Relaxed crystal structures

Sr2HgBi (P4/mmm), relaxed in r2SCAN+rVV10:
{"group": "P4/mmm", "cell": {"a": 5.45, "c": 4.401}, "sites": [["Sr", "2e", 0, 0.5, 0.5], ["Hg", "1a", 0, 0, 0], ["Bi", "1c", 0.5, 0.5, 0]]}

Sr2GeSi (Amm2), relaxed in r2SCAN+rVV10:
{"group": "Amm2", "cell": {"a": 4.102, "b": 4.81, "c": 11.296}, "sites": [["Sr", "2a", 0, 0, 0.362], ["Sr", "2b", 0.5, 0, 0.6378], ["Si", "2a", 0, 0, 0.0672], ["Ge", "2b", 0.5, 0, 0.9326]]}

Sr2IrSi (Amm2), relaxed in r2SCAN+rVV10:
{"group": "Amm2", "cell": {"a": 4.212, "b": 4.808, "c": 10.78}, "sites": [["Sr", "2a", 0, 0, 0.36], ["Sr", "2b", 0.5, 0, 0.6512], ["Si", "2a", 0, 0, 0.05], ["Ir", "2b", 0.5, 0, 0.9595]]}

Sr2IrSi (R3m), relaxed in r2SCAN+rVV10:
{"group": "R3m", "cell": {"a": 4.142, "c": 25.045}, "sites": [["Sr", "3a", 0, 0, 0], ["Sr", "3a", 0, 0, 0.1723], ["Ir", "3a", 0, 0, 0.4194], ["Si", "3a", 0, 0, 0.7529]]}

Sr2IrAl (R3m), relaxed in r2SCAN+rVV10:
{"group": "R3m", "cell": {"a": 4.265, "c": 24.862}, "sites": [["Sr", "3a", 0, 0, 0], ["Sr", "3a", 0, 0, 0.1732], ["Ir", "3a", 0, 0, 0.4197], ["Al", "3a", 0, 0, 0.7533]]}

Sr2RuSi (R3m), relaxed in r2SCAN+rVV10:
{"group": "R3m", "cell": {"a": 4.109, "c": 25.221}, "sites": [["Sr", "3a", 0, 0, 0], ["Sr", "3a", 0, 0, 0.1755], ["Ru", "3a", 0, 0, 0.4209], ["Si", "3a", 0, 0, 0.7544]]}

Sr2PtGe (Amm2), relaxed in r2SCAN+rVV10:
{"group": "Amm2", "cell": {"a": 4.515, "b": 4.747, "c": 10.486}, "sites": [["Sr", "2a", 0, 0, 0.362], ["Sr", "2b", 0.5, 0, 0.6537], ["Ge", "2a", 0, 0, 0.0539], ["Pt", "2b", 0.5, 0, 0.9555]]}

Sr2IrBe (R3m), relaxed in r2SCAN:
{"group": "R3m", "cell": {"a": 4.034, "c": 24.782}, "sites": [["Sr", "3a", 0, 0, 0], ["Sr", "3a", 0, 0, 0.1673], ["Ir", "3a", 0, 0, 0.4169], ["Be", "3a", 0, 0, 0.7503]]}

Sr2IrBe (R3m), relaxed in r2SCAN+rVV10:
{"group": "R3m", "cell": {"a": 4.016, "c": 24.546}, "sites": [["Sr", "3a", 0, 0, 0], ["Sr", "3a", 0, 0, 0.169], ["Ir", "3a", 0, 0, 0.4178], ["Be", "3a", 0, 0, 0.7512]]}

Sr2BeSi (R3m), relaxed in r2SCAN:
{"group": "R3m", "cell": {"a": 4.098, "c": 24.649}, "sites": [["Sr", "3a", 0, 0, 0], ["Sr", "3a", 0, 0, 0.1774], ["Si", "3a", 0, 0, 0.4211], ["Be", "3a", 0, 0, 0.7557]]}

Sr2GaAl (R3m), relaxed in r2SCAN:
{"group": "R3m", "cell": {"a": 4.408, "c": 25.306}, "sites": [["Sr", "3a", 0, 0, 0], ["Sr", "3a", 0, 0, 0.1795], ["Ga", "3a", 0, 0, 0.4225], ["Al", "3a", 0, 0, 0.7567]]}

Sr2GaAl (R3m), relaxed in r2SCAN+rVV10:
{"group": "R3m", "cell": {"a": 4.394, "c": 25.139}, "sites": [["Sr", "3a", 0, 0, 0], ["Sr", "3a", 0, 0, 0.1805], ["Ga", "3a", 0, 0, 0.423], ["Al", "3a", 0, 0, 0.7572]]}

Sr2AlSi (R3m), relaxed in r2SCAN+rVV10:
{"group": "R3m", "cell": {"a": 4.236, "c": 25.25}, "sites": [["Sr", "3a", 0, 0, 0], ["Sr", "3a", 0, 0, 0.189], ["Si", "3a", 0, 0, 0.4166], ["Al", "3a", 0, 0, 0.7691]]}

Sr2GaAl (Amm2), relaxed in r2SCAN+rVV10:
{"group": "Amm2", "cell": {"a": 4.456, "b": 4.872, "c": 11.816}, "sites": [["Sr", "2a", 0, 0, 0], ["Sr", "2b", 0.5, 0, 0.2853], ["Al", "2a", 0, 0, 0.6964], ["Ga", "2b", 0.5, 0, 0.5837]]}

Sr2GaAl (P63/mmc), relaxed in r2SCAN+rVV10:
{"group": "P6_3/mmc", "cell": {"a": 4.39, "c": 16.778}, "sites": [["Sr", "4f", "1/3", "2/3", 0.1147], ["Al", "2b", 0, 0, 0.25], ["Ga", "2d", "1/3", "2/3", 0.75]]}
